Relaxed structures from a DFT study of 2,2,6,6-tetramethyl-3,5-heptanedione (enol) adsorbed on bare Cu2O(111)

They can include metastable forms and reference structures, such as a clean host or a free molecule. Learned potentials proposed many of the starting structures, and made any amorphous part.

A slab (C11Cu64H20O34), relaxed in r2SCAN+rVV10 with the first 48 atoms held:
129
Lattice="11.9648 0 0 -5.9824 10.3618 0 0 0 33" pbc="T T F"
O 3.5 1.739 5
O 9.482 1.739 5
O 0.509 6.92 5
O 6.491 6.92 5
Cu -1.04 2.603 5.627
Cu 4.942 2.603 5.627
Cu -4.031 7.784 5.627
Cu 1.951 7.784 5.627
Cu 3.378 0.077 5.687
Cu 9.361 0.077 5.687
Cu 2.124 2.662 5.716
Cu 8.107 2.662 5.716
Cu 0.387 5.258 5.687
Cu 6.369 5.258 5.687
Cu -0.867 7.843 5.716
Cu 5.116 7.843 5.716
O 0.505 3.472 6.111
O 6.487 3.472 6.111
O -2.486 8.653 6.111
O 3.496 8.653 6.111
Cu -2.011 4.684 6.224
Cu 3.971 4.684 6.224
Cu -5.002 9.865 6.224
Cu 0.98 9.865 6.224
O -0.15 0.395 7.472
O 5.833 0.395 7.472
O -3.141 5.576 7.472
O 2.841 5.576 7.472
Cu 0.05 3.676 7.914
Cu 6.032 3.676 7.914
Cu -2.941 8.857 7.914
Cu 3.041 8.857 7.914
Cu 1.334 1.229 8.211
Cu 4.325 1.218 8.158
Cu 7.316 1.229 8.211
Cu 10.307 1.218 8.158
Cu -1.658 6.41 8.211
Cu 1.334 6.399 8.158
Cu 4.325 6.41 8.211
Cu 7.316 6.399 8.158
Cu 2.772 3.872 8.253
Cu 8.754 3.872 8.253
Cu -0.219 9.053 8.253
Cu 5.763 9.053 8.253
O 2.842 2.11 8.836
O 8.824 2.11 8.836
O -0.149 7.291 8.836
O 5.833 7.291 8.836
O -0.255 3.896 9.742
O 2.679 8.95 9.737
O -3.247 9.1 9.731
O 5.797 3.641 9.755
Cu 4.193 9.91 10.25
Cu 1.335 4.685 10.305
Cu 7.24 4.676 10.306
Cu -0.28 2.181 10.438
Cu 4.332 4.53 10.441
Cu -1.752 4.778 10.379
Cu 2.798 7.212 10.376
Cu -3.261 7.37 10.404
Cu -4.743 9.99 10.37
Cu 5.785 1.948 10.523
Cu 1.21 9.758 10.538
Cu -1.731 9.869 10.497
Cu 8.795 1.847 10.658
Cu 2.701 2.159 10.664
Cu 5.774 7 10.655
Cu -0.331 7.245 10.66
O 11.66 0.432 11.004
O 2.875 5.482 11.034
O 8.693 5.628 11.011
O 5.749 0.265 11.32
Cu 5.38 9.551 12.394
O 8.871 1.453 12.471
O 2.542 2.238 12.502
Cu 8.52 4.446 12.483
O 5.791 6.645 12.482
O -0.533 7.199 12.496
Cu 1.865 5.419 12.635
Cu -2.087 8.189 12.64
Cu 2.485 0.409 12.737
Cu 7.095 7.899 12.806
Cu 2.93 9.996 12.816
Cu 7.349 2.393 12.929
Cu 4.284 2.719 12.872
Cu 10.171 2.683 12.91
Cu 0.985 3.114 12.941
Cu 5.96 4.852 12.879
Cu 4.236 7.519 12.944
Cu 1.173 7.779 12.885
Cu -0.532 5.421 12.973
Cu 5.2 0.077 13.1
O -3.569 9.048 13.308
O 2.754 8.342 13.544
O 5.88 3.192 13.583
O -0.55 3.753 13.653
H -2.899 5.145 14.625
H 7.568 0.33 14.7
H -3.253 8.711 14.825
O -1.239 9.921 14.854
H 7.564 5.865 15.253
H 6.397 1.417 15.471
C 8.46 5.31 15.531
O -3.373 8.076 15.608
C 7.151 0.653 15.662
C -0.586 9.21 15.674
H 2.098 8.365 15.78
H 8.162 4.329 15.907
C -2.31 7.421 16.014
C -1.021 7.907 16.041
H -0.817 5.035 16.098
H 7.966 1.101 16.235
C 0.603 9.819 16.421
H -0.297 7.282 16.537
C -2.678 6.062 16.59
C 1.721 8.81 16.704
C -1.465 5.212 16.96
H 2.55 9.332 17.185
H -1.81 4.239 17.315
H 1.402 8.019 17.383
H 5.193 0.68 17.584
H 7.53 6.886 17.583
H -0.879 5.663 17.764
C -3.553 6.296 17.833
C 0.01 10.319 17.757
H 8.087 5.335 18.235
H 6.78 0.445 18.335
H -0.39 9.491 18.345
H -2.991 6.82 18.609

A slab (C11Cu64H20O34), relaxed in r2SCAN+rVV10 with the first 48 atoms held:
129
Lattice="11.9648 0 0 -5.9824 10.3618 0 0 0 33" pbc="T T F"
O 3.5 1.739 5
O 9.482 1.739 5
O 0.509 6.92 5
O 6.491 6.92 5
Cu -1.04 2.603 5.627
Cu 4.942 2.603 5.627
Cu -4.031 7.784 5.627
Cu 1.951 7.784 5.627
Cu 3.378 0.077 5.687
Cu 9.361 0.077 5.687
Cu 2.124 2.662 5.716
Cu 8.107 2.662 5.716
Cu 0.387 5.258 5.687
Cu 6.369 5.258 5.687
Cu -0.867 7.843 5.716
Cu 5.116 7.843 5.716
O 0.505 3.472 6.111
O 6.487 3.472 6.111
O -2.486 8.653 6.111
O 3.496 8.653 6.111
Cu -2.011 4.684 6.224
Cu 3.971 4.684 6.224
Cu -5.002 9.865 6.224
Cu 0.98 9.865 6.224
O -0.15 0.395 7.472
O 5.833 0.395 7.472
O -3.141 5.576 7.472
O 2.841 5.576 7.472
Cu 0.05 3.676 7.914
Cu 6.032 3.676 7.914
Cu -2.941 8.857 7.914
Cu 3.041 8.857 7.914
Cu 1.334 1.229 8.211
Cu 4.325 1.218 8.158
Cu 7.316 1.229 8.211
Cu 10.307 1.218 8.158
Cu -1.658 6.41 8.211
Cu 1.334 6.399 8.158
Cu 4.325 6.41 8.211
Cu 7.316 6.399 8.158
Cu 2.772 3.872 8.253
Cu 8.754 3.872 8.253
Cu -0.219 9.053 8.253
Cu 5.763 9.053 8.253
O 2.842 2.11 8.836
O 8.824 2.11 8.836
O -0.149 7.291 8.836
O 5.833 7.291 8.836
O -0.228 3.934 9.732
O -3.297 8.815 9.739
O 2.781 9.088 9.746
O 5.799 3.754 9.757
Cu 4.311 4.73 10.282
Cu -4.706 9.881 10.303
Cu 1.195 9.867 10.321
Cu 5.712 2.014 10.394
Cu -0.185 2.209 10.409
Cu 1.293 4.809 10.35
Cu 2.834 7.371 10.437
Cu -1.813 9.683 10.433
Cu 4.289 9.972 10.365
Cu 7.28 4.553 10.55
Cu -1.733 4.703 10.513
Cu -3.263 7.121 10.514
Cu 2.805 1.83 10.656
Cu 8.903 2.102 10.671
Cu 5.759 7.016 10.656
Cu -0.09 7.362 10.663
O 5.623 0.28 11.038
O -0.177 0.467 11.005
O 2.83 5.622 11.006
O 8.718 5.439 11.323
Cu 3.116 4.421 12.442
O 2.744 1.497 12.484
O 9.027 2.072 12.517
O 5.633 6.659 12.477
O 0.014 7.431 12.5
Cu 5.989 9.651 12.471
Cu 6.648 0.29 12.631
Cu 0.079 5.573 12.605
Cu -1.375 3.02 12.74
Cu 1.424 2.727 12.817
Cu -1.727 7.956 12.81
Cu 7.321 2.644 12.919
Cu 5.574 4.854 12.877
Cu 7.157 7.602 12.926
Cu 4.345 7.901 12.91
Cu 1.566 8.333 12.903
Cu -3.432 10.07 12.878
Cu 9.051 0.288 12.972
Cu 4.284 2.385 12.981
Cu -2.64 5.369 13.083
O 0.127 3.873 13.303
O 5.754 3.207 13.611
O -3.323 8.4 13.552
O 3.095 8.976 13.627
H 7.458 5.881 14.676
H 0.208 4.653 14.846
O -1.884 5.27 14.798
H 7.594 4.3 15.456
O 0.863 5.057 15.481
H 2.796 6.656 15.532
C 7.461 5.367 15.645
H -3.574 7.974 15.807
C -2.037 5.715 15.969
H 1.823 8.055 15.991
H 6.475 5.512 16.091
C 2.408 7.219 16.381
C 0.415 5.782 16.478
C 8.537 5.933 16.563
C -0.906 6.036 16.767
C -3.656 7.443 16.758
H 2.805 4.563 16.948
H 3.252 7.631 16.938
H 7.304 7.6 17.16
C 1.566 6.321 17.308
H -2.94 7.871 17.461
H -1.101 6.554 17.691
H 8.653 4.143 17.809
C 2.425 5.141 17.79
C 8.453 5.211 17.919
H 0.514 8.005 18.209
H 7.444 5.328 18.321
H 1.85 4.475 18.437
H 3.274 5.522 18.361
C 1.104 7.138 18.511
H -2.811 5.617 18.648
H 1.981 7.506 19.047
H 0.516 6.539 19.21

A slab (C11Cu64H20O34), relaxed in r2SCAN+rVV10 with the first 48 atoms held:
129
Lattice="11.9648 0 0 -5.9824 10.3618 0 0 0 33" pbc="T T F"
O 3.5 1.739 5
O 9.482 1.739 5
O 0.509 6.92 5
O 6.491 6.92 5
Cu -1.04 2.603 5.627
Cu 4.942 2.603 5.627
Cu -4.031 7.784 5.627
Cu 1.951 7.784 5.627
Cu 3.378 0.077 5.687
Cu 9.361 0.077 5.687
Cu 2.124 2.662 5.716
Cu 8.107 2.662 5.716
Cu 0.387 5.258 5.687
Cu 6.369 5.258 5.687
Cu -0.867 7.843 5.716
Cu 5.116 7.843 5.716
O 0.505 3.472 6.111
O 6.487 3.472 6.111
O -2.486 8.653 6.111
O 3.496 8.653 6.111
Cu -2.011 4.684 6.224
Cu 3.971 4.684 6.224
Cu -5.002 9.865 6.224
Cu 0.98 9.865 6.224
O -0.15 0.395 7.472
O 5.833 0.395 7.472
O -3.141 5.576 7.472
O 2.841 5.576 7.472
Cu 0.05 3.676 7.914
Cu 6.032 3.676 7.914
Cu -2.941 8.857 7.914
Cu 3.041 8.857 7.914
Cu 1.334 1.229 8.211
Cu 4.325 1.218 8.158
Cu 7.316 1.229 8.211
Cu 10.307 1.218 8.158
Cu -1.658 6.41 8.211
Cu 1.334 6.399 8.158
Cu 4.325 6.41 8.211
Cu 7.316 6.399 8.158
Cu 2.772 3.872 8.253
Cu 8.754 3.872 8.253
Cu -0.219 9.053 8.253
Cu 5.763 9.053 8.253
O 2.842 2.11 8.836
O 8.824 2.11 8.836
O -0.149 7.291 8.836
O 5.833 7.291 8.836
O -0.265 3.897 9.74
O 2.676 8.954 9.74
O -3.249 9.117 9.728
O 5.803 3.629 9.755
Cu 1.331 4.675 10.3
Cu 7.233 4.687 10.297
Cu 4.192 9.902 10.261
Cu -0.286 2.182 10.436
Cu 4.337 4.517 10.445
Cu -1.759 4.789 10.376
Cu 2.799 7.215 10.379
Cu -3.269 7.389 10.406
Cu -4.751 9.992 10.377
Cu 5.782 1.937 10.532
Cu 1.208 9.767 10.542
Cu -1.742 9.875 10.532
Cu 8.801 1.849 10.663
Cu 2.696 2.122 10.662
Cu 5.757 7.021 10.656
Cu -0.345 7.273 10.651
O 11.649 0.435 11.008
O 2.876 5.476 11.016
O 8.683 5.643 11.002
O 5.748 0.261 11.351
Cu 5.362 9.607 12.446
O 8.893 1.478 12.488
O 2.548 2.181 12.497
Cu 8.521 4.448 12.46
O 5.746 6.69 12.485
O -0.557 7.251 12.476
Cu 1.854 5.462 12.608
Cu -2.142 8.217 12.67
Cu 2.466 0.346 12.764
Cu 4.297 2.74 12.755
Cu 5.96 4.893 12.841
Cu 7.06 7.93 12.843
Cu 7.362 2.395 12.935
Cu 10.189 2.719 12.916
Cu 1.008 3.115 12.901
Cu -0.536 5.458 12.941
Cu 1.164 7.828 12.853
Cu 2.89 10.042 12.905
Cu 4.195 7.569 12.963
Cu -0.538 10.329 13.171
O -3.6 9.02 13.409
O 5.879 3.22 13.511
O -0.511 3.788 13.624
O 2.715 8.378 13.592
H -3.064 5.604 14.648
H 3.62 1.721 14.812
H -0.683 8.008 14.88
O -0.702 9.678 14.946
O -1.065 7.153 15.219
H 7.655 6.696 15.284
H 6.096 1.721 15.37
C 8.331 5.877 15.544
H 7.736 5.011 15.843
C 3.385 1.632 15.876
H 2.428 1.114 15.972
C -1.369 9.855 16.024
H -1.173 4.816 16.081
C -1.893 7.46 16.195
H 3.283 2.641 16.281
C 5.84 1.619 16.423
C 4.507 0.89 16.62
C -2.005 8.756 16.649
C -2.68 6.276 16.692
H 5.758 2.627 16.835
H 6.651 1.097 16.936
C -1.723 5.108 16.977
H -2.304 4.248 17.316
H -2.627 8.943 17.506
H -4.233 7.393 17.737
H -1.008 5.369 17.76
C -3.5 6.609 17.935
C 4.172 0.854 18.114
H 3.165 0.482 18.306
H 7.92 5.718 18.251
H 4.219 1.871 18.506
H 4.883 0.242 18.673
H -2.862 6.925 18.764

A slab (C11Cu64H20O34), relaxed in r2SCAN+rVV10 with the first 48 atoms held:
129
Lattice="11.9648 0 0 -5.9824 10.3618 0 0 0 33" pbc="T T F"
O 3.5 1.739 5
O 9.482 1.739 5
O 0.509 6.92 5
O 6.491 6.92 5
Cu -1.04 2.603 5.627
Cu 4.942 2.603 5.627
Cu -4.031 7.784 5.627
Cu 1.951 7.784 5.627
Cu 3.378 0.077 5.687
Cu 9.361 0.077 5.687
Cu 2.124 2.662 5.716
Cu 8.107 2.662 5.716
Cu 0.387 5.258 5.687
Cu 6.369 5.258 5.687
Cu -0.867 7.843 5.716
Cu 5.116 7.843 5.716
O 0.505 3.472 6.111
O 6.487 3.472 6.111
O -2.486 8.653 6.111
O 3.496 8.653 6.111
Cu -2.011 4.684 6.224
Cu 3.971 4.684 6.224
Cu -5.002 9.865 6.224
Cu 0.98 9.865 6.224
O -0.15 0.395 7.472
O 5.833 0.395 7.472
O -3.141 5.576 7.472
O 2.841 5.576 7.472
Cu 0.05 3.676 7.914
Cu 6.032 3.676 7.914
Cu -2.941 8.857 7.914
Cu 3.041 8.857 7.914
Cu 1.334 1.229 8.211
Cu 4.325 1.218 8.158
Cu 7.316 1.229 8.211
Cu 10.307 1.218 8.158
Cu -1.658 6.41 8.211
Cu 1.334 6.399 8.158
Cu 4.325 6.41 8.211
Cu 7.316 6.399 8.158
Cu 2.772 3.872 8.253
Cu 8.754 3.872 8.253
Cu -0.219 9.053 8.253
Cu 5.763 9.053 8.253
O 2.842 2.11 8.836
O 8.824 2.11 8.836
O -0.149 7.291 8.836
O 5.833 7.291 8.836
O 5.723 3.893 9.743
O -3.324 8.952 9.737
O 2.769 9.125 9.736
O -0.193 3.6 9.753
Cu -1.794 9.89 10.244
Cu 1.234 4.677 10.28
Cu 7.319 4.682 10.294
Cu 5.704 2.172 10.428
Cu -1.648 4.513 10.438
Cu 4.226 4.799 10.358
Cu -3.191 7.216 10.381
Cu 2.731 7.395 10.41
Cu 1.253 9.986 10.369
Cu -0.2 1.903 10.537
Cu -4.786 9.751 10.571
Cu 4.272 9.879 10.551
Cu 2.843 1.83 10.656
Cu 8.667 2.144 10.661
Cu -0.209 7.021 10.658
Cu 5.633 7.252 10.653
O 5.677 0.418 10.983
O -3.102 5.48 11.024
O 2.689 5.642 10.977
O 11.741 0.249 11.415
Cu 2.587 4.388 12.389
Cu -0.616 9.58 12.41
O 2.938 1.411 12.469
O 8.51 2.232 12.5
O -0.189 6.689 12.488
O 5.404 7.213 12.478
Cu 7.815 5.444 12.603
Cu 3.902 8.26 12.715
Cu 8.468 0.411 12.774
Cu 1.393 2.341 12.84
Cu 10.259 2.739 12.759
Cu 0.017 4.884 12.794
Cu 1.122 7.941 12.803
Cu 4.206 2.664 12.926
Cu 6.959 3.121 12.927
Cu 5.418 5.427 12.945
Cu 7.114 7.786 12.91
Cu -3.063 9.971 12.867
Cu -1.753 7.542 12.966
Cu 11.394 0.025 13.28
O -0.081 3.192 13.414
O 2.407 9.069 13.35
O 5.431 3.765 13.645
O -3.253 8.319 13.587
H 3.161 6.785 14.669
H 1.584 2.952 15.211
H -4.452 9.143 15.236
O 6.271 7.881 15.255
C 5.264 10.016 15.271
H -0.993 2.672 15.389
H 4.563 5.957 15.387
H 10.343 0.181 15.549
C 5.262 8.553 15.501
C 3.697 6.587 15.602
H 2.483 9.133 15.557
O -4.341 10.063 15.604
C 0.479 0.3 15.677
H 2.646 1.864 16.129
C 1.725 2.445 16.167
H 3.024 6.031 16.261
C 4.116 7.894 16.286
C -0.777 2.383 16.418
C 0.512 1.569 16.502
C 2.9 8.79 16.506
H 10.336 1.846 16.838
H 1.833 3.21 16.938
H -0.649 3.297 17
H 2.13 8.218 17.027
H 3.142 9.652 17.133
H 5.579 6.854 17.527
C 4.748 7.547 17.651
C 0.671 1.046 17.953
H 1.607 0.504 18.078
H -0.159 0.392 18.228
H 5.112 8.443 18.159
H 3.988 7.085 18.284
H 0.664 1.904 18.628

A slab (C11Cu64H20O34), relaxed in r2SCAN+rVV10 with the first 48 atoms held:
129
Lattice="11.9648 0 0 -5.9824 10.3618 0 0 0 33" pbc="T T F"
O 3.5 1.739 5
O 9.482 1.739 5
O 0.509 6.92 5
O 6.491 6.92 5
Cu -1.04 2.603 5.627
Cu 4.942 2.603 5.627
Cu -4.031 7.784 5.627
Cu 1.951 7.784 5.627
Cu 3.378 0.077 5.687
Cu 9.361 0.077 5.687
Cu 2.124 2.662 5.716
Cu 8.107 2.662 5.716
Cu 0.387 5.258 5.687
Cu 6.369 5.258 5.687
Cu -0.867 7.843 5.716
Cu 5.116 7.843 5.716
O 0.505 3.472 6.111
O 6.487 3.472 6.111
O -2.486 8.653 6.111
O 3.496 8.653 6.111
Cu -2.011 4.684 6.224
Cu 3.971 4.684 6.224
Cu -5.002 9.865 6.224
Cu 0.98 9.865 6.224
O -0.15 0.395 7.472
O 5.833 0.395 7.472
O -3.141 5.576 7.472
O 2.841 5.576 7.472
Cu 0.05 3.676 7.914
Cu 6.032 3.676 7.914
Cu -2.941 8.857 7.914
Cu 3.041 8.857 7.914
Cu 1.334 1.229 8.211
Cu 4.325 1.218 8.158
Cu 7.316 1.229 8.211
Cu 10.307 1.218 8.158
Cu -1.658 6.41 8.211
Cu 1.334 6.399 8.158
Cu 4.325 6.41 8.211
Cu 7.316 6.399 8.158
Cu 2.772 3.872 8.253
Cu 8.754 3.872 8.253
Cu -0.219 9.053 8.253
Cu 5.763 9.053 8.253
O 2.842 2.11 8.836
O 8.824 2.11 8.836
O -0.149 7.291 8.836
O 5.833 7.291 8.836
O -3.334 8.872 9.737
O 2.816 9.194 9.736
O -0.187 3.84 9.758
O 5.805 3.804 9.764
Cu 4.311 4.742 10.343
Cu 1.204 9.894 10.33
Cu 5.716 2.061 10.392
Cu 1.312 4.763 10.355
Cu -3.253 7.146 10.445
Cu 2.846 7.464 10.406
Cu -1.841 9.763 10.368
Cu -0.155 2.16 10.547
Cu 7.308 4.624 10.496
Cu -1.656 4.67 10.529
Cu -4.748 9.835 10.491
Cu 4.315 9.995 10.496
Cu 0.07 7.237 10.646
Cu 5.626 7.168 10.643
Cu 2.811 2.024 10.661
Cu 8.929 2.227 10.662
O 2.819 5.693 10.921
O 5.612 0.308 10.992
O -0.171 0.448 11.261
O 8.796 5.462 11.252
Cu 7.205 7.962 12.411
O 2.847 1.891 12.496
O 9.013 2.408 12.496
O 5.51 7.07 12.467
O 0.28 7.25 12.473
Cu 6.624 0.597 12.558
Cu 2.948 4.817 12.596
Cu 2.833 0.082 12.67
Cu -1.383 7.948 12.676
Cu 4.172 8.27 12.837
Cu 7.311 2.998 12.903
Cu -1.353 3.192 12.948
Cu 5.549 5.274 12.87
Cu 1.568 8.494 12.906
Cu 8.957 0.651 13.004
Cu 4.362 2.814 12.97
Cu 0.318 5.474 12.978
Cu 8.327 5.727 13.034
Cu -5.851 10.229 12.997
Cu 1.449 2.94 13.051
O -3.025 8.65 13.129
O 5.797 3.649 13.64
O 2.966 9.351 13.656
O 0.1 3.871 13.768
H -3.263 8.436 14.047
O 6.639 9.213 14.477
O 7.915 6.691 14.598
H 10.969 0.847 14.934
H 8.137 4.092 15.023
H 1.445 1.205 15.362
C 6.558 9.062 15.746
H -2.404 4.835 15.774
C 7.496 6.708 15.802
H 5.825 4.543 15.884
C 10.815 0.507 15.965
C 8.564 4.432 15.972
H 4.019 10.142 15.955
C 1.271 0.958 16.413
C 6.915 7.859 16.373
H 10.511 1.38 16.546
H 8.67 3.552 16.609
C -5.844 10.285 16.556
C 7.652 5.447 16.659
H 2.204 0.585 16.842
C 6.254 4.832 16.846
H 0.995 1.88 16.928
H 5.578 5.532 17.341
H 6.713 7.801 17.429
H 6.335 3.934 17.465
H -2.754 6.313 17.922
C 8.256 5.793 18.029
C 5.898 9.987 18.038
H 5.113 9.243 18.184
H 11.572 0.541 18.543
H -5.154 9.635 18.523
H 8.433 4.869 18.583
H 7.593 6.413 18.632

The free adsorbate (C11H20O2), relaxed in r2SCAN+rVV10:
33
C11H20O2
C 2.757 0.914 0.382
C 1.697 1.95 0.019
C 2.087 2.653 -1.288
C 1.584 2.989 1.144
C 0.306 1.349 -0.179
O -0.617 2.135 -0.516
C 0.047 -0.039 0.012
C -1.231 -0.522 -0.176
O -2.201 0.287 -0.529
C -1.652 -1.964 -0.01
C -2.762 -2.016 1.053
C -0.493 -2.86 0.417
C -2.211 -2.451 -1.357
H 2.528 0.412 1.324
H 3.723 1.41 0.499
H 2.866 0.157 -0.398
H 1.338 3.396 -1.56
H 2.175 1.937 -2.108
H 3.051 3.151 -1.165
H 1.304 2.516 2.088
H 0.834 3.739 0.898
H 2.547 3.485 1.285
H 0.837 -0.71 0.3
H -1.74 1.221 -0.596
H -3.607 -1.394 0.763
H -3.107 -3.045 1.169
H -2.392 -1.669 2.02
H -0.851 -3.885 0.524
H 0.308 -2.863 -0.325
H -0.076 -2.549 1.377
H -2.554 -3.483 -1.257
H -1.444 -2.419 -2.132
H -3.05 -1.833 -1.675

A slab (C11Cu64H20O34), relaxed in r2SCAN+rVV10 with the first 48 atoms held:
129
Lattice="11.9648 0 0 -5.9824 10.3618 0 0 0 33" pbc="T T F"
O 3.5 1.739 5
O 9.482 1.739 5
O 0.509 6.92 5
O 6.491 6.92 5
Cu -1.04 2.603 5.627
Cu 4.942 2.603 5.627
Cu -4.031 7.784 5.627
Cu 1.951 7.784 5.627
Cu 3.378 0.077 5.687
Cu 9.361 0.077 5.687
Cu 2.124 2.662 5.716
Cu 8.107 2.662 5.716
Cu 0.387 5.258 5.687
Cu 6.369 5.258 5.687
Cu -0.867 7.843 5.716
Cu 5.116 7.843 5.716
O 0.505 3.472 6.111
O 6.487 3.472 6.111
O -2.486 8.653 6.111
O 3.496 8.653 6.111
Cu -2.011 4.684 6.224
Cu 3.971 4.684 6.224
Cu -5.002 9.865 6.224
Cu 0.98 9.865 6.224
O -0.15 0.395 7.472
O 5.833 0.395 7.472
O -3.141 5.576 7.472
O 2.841 5.576 7.472
Cu 0.05 3.676 7.914
Cu 6.032 3.676 7.914
Cu -2.941 8.857 7.914
Cu 3.041 8.857 7.914
Cu 1.334 1.229 8.211
Cu 4.325 1.218 8.158
Cu 7.316 1.229 8.211
Cu 10.307 1.218 8.158
Cu -1.658 6.41 8.211
Cu 1.334 6.399 8.158
Cu 4.325 6.41 8.211
Cu 7.316 6.399 8.158
Cu 2.772 3.872 8.253
Cu 8.754 3.872 8.253
Cu -0.219 9.053 8.253
Cu 5.763 9.053 8.253
O 2.842 2.11 8.836
O 8.824 2.11 8.836
O -0.149 7.291 8.836
O 5.833 7.291 8.836
O -0.361 3.807 9.73
O -3.397 9.197 9.694
O 5.795 3.802 9.757
O 2.82 8.984 9.751
Cu 1.225 4.63 10.255
Cu 7.272 4.799 10.293
Cu 2.836 7.224 10.348
Cu -1.767 9.898 10.258
Cu 5.813 2.057 10.373
Cu 4.284 4.625 10.434
Cu -1.792 4.797 10.378
Cu -3.356 7.495 10.424
Cu 1.313 9.827 10.42
Cu 4.25 9.891 10.539
Cu -4.869 10.021 10.496
Cu -0.386 2.15 10.578
Cu 8.698 1.982 10.664
Cu 2.589 2.257 10.664
Cu 5.747 7.167 10.654
Cu -0.428 7.446 10.652
O 5.762 0.312 10.991
O 2.744 5.474 10.966
O -3.242 5.757 11.021
O 11.626 0.466 11.363
Cu 4.611 0.754 12.422
Cu 1.554 5.928 12.365
O 8.565 1.892 12.507
O 2.264 2.569 12.479
O 5.691 7.038 12.482
O -0.777 7.71 12.462
Cu 8.163 4.893 12.614
Cu 8.641 0.055 12.742
Cu 4.041 7.907 12.66
Cu 7.078 8.249 12.727
Cu 9.891 3.146 12.824
Cu 0.723 3.533 12.824
Cu 0.95 8.219 12.832
Cu 2.271 0.783 12.945
Cu 3.99 3.056 12.91
Cu 5.724 5.246 12.91
Cu -0.782 5.925 12.921
Cu -2.251 8.736 12.857
Cu 7.013 2.785 12.963
Cu 5.365 10.247 13.128
O 2.579 8.718 13.381
O -0.8 4.232 13.515
O -3.768 9.446 13.523
O 5.549 3.596 13.634
H 10.823 1.768 14.593
H 3.191 5.351 14.61
H 5.445 7.902 14.941
O 5.261 9.557 14.914
H 8.401 1.002 15.024
H 1.854 6.371 15.181
O 5.114 7.03 15.29
C 2.569 5.598 15.476
C -0.991 1.789 15.679
H 2.014 4.702 15.766
H 0.071 1.611 15.864
C 4.45 9.719 15.887
H -1.246 2.796 16.012
C 8.613 1.054 16.096
H 5.06 4.697 16.125
C 4.171 7.299 16.171
C 10.096 0.759 16.377
H 8.371 2.062 16.439
C 3.879 8.595 16.531
H 7.955 0.346 16.602
C 3.448 6.07 16.656
C 4.464 4.969 16.996
H 3.926 4.081 17.332
H 3.145 8.763 17.301
H 1.767 7.072 17.619
H 5.134 5.288 17.797
C 10.355 0.832 17.892
C 2.558 6.361 17.862
H 11.389 0.572 18.127
H 10.172 1.853 18.232
H 2.081 5.433 18.182
H 9.698 0.168 18.454
H 3.136 6.75 18.703

A slab (C11Cu64H20O34), relaxed in r2SCAN+rVV10 with the first 48 atoms held:
129
Lattice="11.9648 0 0 -5.9824 10.3618 0 0 0 33" pbc="T T F"
O 3.5 1.739 5
O 9.482 1.739 5
O 0.509 6.92 5
O 6.491 6.92 5
Cu -1.04 2.603 5.627
Cu 4.942 2.603 5.627
Cu -4.031 7.784 5.627
Cu 1.951 7.784 5.627
Cu 3.378 0.077 5.687
Cu 9.361 0.077 5.687
Cu 2.124 2.662 5.716
Cu 8.107 2.662 5.716
Cu 0.387 5.258 5.687
Cu 6.369 5.258 5.687
Cu -0.867 7.843 5.716
Cu 5.116 7.843 5.716
O 0.505 3.472 6.111
O 6.487 3.472 6.111
O -2.486 8.653 6.111
O 3.496 8.653 6.111
Cu -2.011 4.684 6.224
Cu 3.971 4.684 6.224
Cu -5.002 9.865 6.224
Cu 0.98 9.865 6.224
O -0.15 0.395 7.472
O 5.833 0.395 7.472
O -3.141 5.576 7.472
O 2.841 5.576 7.472
Cu 0.05 3.676 7.914
Cu 6.032 3.676 7.914
Cu -2.941 8.857 7.914
Cu 3.041 8.857 7.914
Cu 1.334 1.229 8.211
Cu 4.325 1.218 8.158
Cu 7.316 1.229 8.211
Cu 10.307 1.218 8.158
Cu -1.658 6.41 8.211
Cu 1.334 6.399 8.158
Cu 4.325 6.41 8.211
Cu 7.316 6.399 8.158
Cu 2.772 3.872 8.253
Cu 8.754 3.872 8.253
Cu -0.219 9.053 8.253
Cu 5.763 9.053 8.253
O 2.842 2.11 8.836
O 8.824 2.11 8.836
O -0.149 7.291 8.836
O 5.833 7.291 8.836
O 5.666 3.773 9.738
O -0.25 3.936 9.73
O -3.255 9.095 9.738
O 2.818 8.796 9.757
Cu 7.175 4.727 10.267
Cu -1.657 9.87 10.293
Cu 4.251 9.861 10.285
Cu 5.792 2.034 10.374
Cu -0.264 2.212 10.414
Cu -1.758 4.819 10.36
Cu -3.284 7.382 10.435
Cu 1.354 9.692 10.441
Cu -4.749 9.979 10.378
Cu 1.259 4.69 10.528
Cu 2.805 7.099 10.53
Cu 4.204 4.568 10.571
Cu 8.787 1.829 10.654
Cu 2.647 2.109 10.662
Cu 5.795 7.041 10.666
Cu -0.315 7.331 10.65
O 5.878 0.296 11.011
O 11.676 0.466 11.003
O 8.656 5.629 10.986
O 2.76 5.428 11.367
Cu 8.437 4.405 12.411
O 8.81 1.477 12.479
O 2.462 2.103 12.504
O 5.881 6.686 12.495
O -0.487 7.402 12.474
Cu 5.491 9.648 12.467
Cu 4.857 0.268 12.606
Cu 0.907 3.086 12.737
Cu -0.564 5.542 12.675
Cu 1.254 7.999 12.732
Cu 4.211 2.633 12.816
Cu 10.115 2.719 12.844
Cu 5.942 4.87 12.838
Cu 7.264 2.372 12.926
Cu 7.17 7.938 12.911
Cu -2.022 8.331 12.895
Cu 2.984 10.052 12.883
Cu 2.462 0.316 12.967
Cu 4.342 7.591 12.958
Cu 2.124 5.509 13.132
O -0.595 3.872 13.393
O 5.784 3.198 13.514
O 2.84 8.383 13.541
O -3.534 9.005 13.633
H 3.408 4.009 14.578
H -3.168 6.239 14.588
O 1.485 5.779 14.919
H 1.455 2.393 15.04
H 0.184 6.828 14.957
H 8.949 4.566 15.171
O -0.731 7.01 15.303
C 8.669 5.585 15.456
C 3.518 4.135 15.662
H 7.612 5.59 15.735
H 3.946 5.125 15.832
C 1.182 4.998 15.883
H 4.231 3.38 15.997
C 1.628 2.551 16.109
H -2.769 8.178 16.099
C -1.013 6.056 16.168
H 2.352 1.806 16.449
C 2.184 3.961 16.372
C -0.076 5.111 16.522
H 0.684 2.382 16.629
C -2.443 6.089 16.642
C -2.849 7.532 16.974
H -0.332 4.392 17.281
H -3.888 7.541 17.308
H 9.484 4.135 17.611
C -2.673 5.182 17.849
H -2.228 7.941 17.774
C 2.396 4.155 17.884
H 2.747 5.165 18.105
H 3.153 3.447 18.227
H 8.25 5.262 18.16
H 1.485 3.976 18.454
H -2.044 5.472 18.694
